Relaxed crystal structures

Sc2V2O7 (C2/m), relaxed in r2SCAN+U:
{"group": "C2/m", "cell": {"a": 6.251, "b": 8.918, "c": 5.099, "beta": 99.93}, "sites": [["Sc", "4g", 0, 0.3134, 0], ["V", "4i", 0.2525, 0, 0.3956], ["O", "2c", 0, 0, 0.5], ["O", "4i", 0.4285, 0, 0.7293], ["O", "8j", 0.2264, 0.1702, 0.2018]]}

RuV2O6 (P42/mnm), relaxed in r2SCAN+U:
{"group": "P4_2/mnm", "cell": {"a": 4.481, "c": 9.065}, "sites": [["Ru", "2a", 0, 0, 0], ["V", "4e", 0, 0, 0.3334], ["O", "4f", 0.3046, 0.3046, 0], ["O", "8j", 0.2982, 0.2982, 0.33]]}
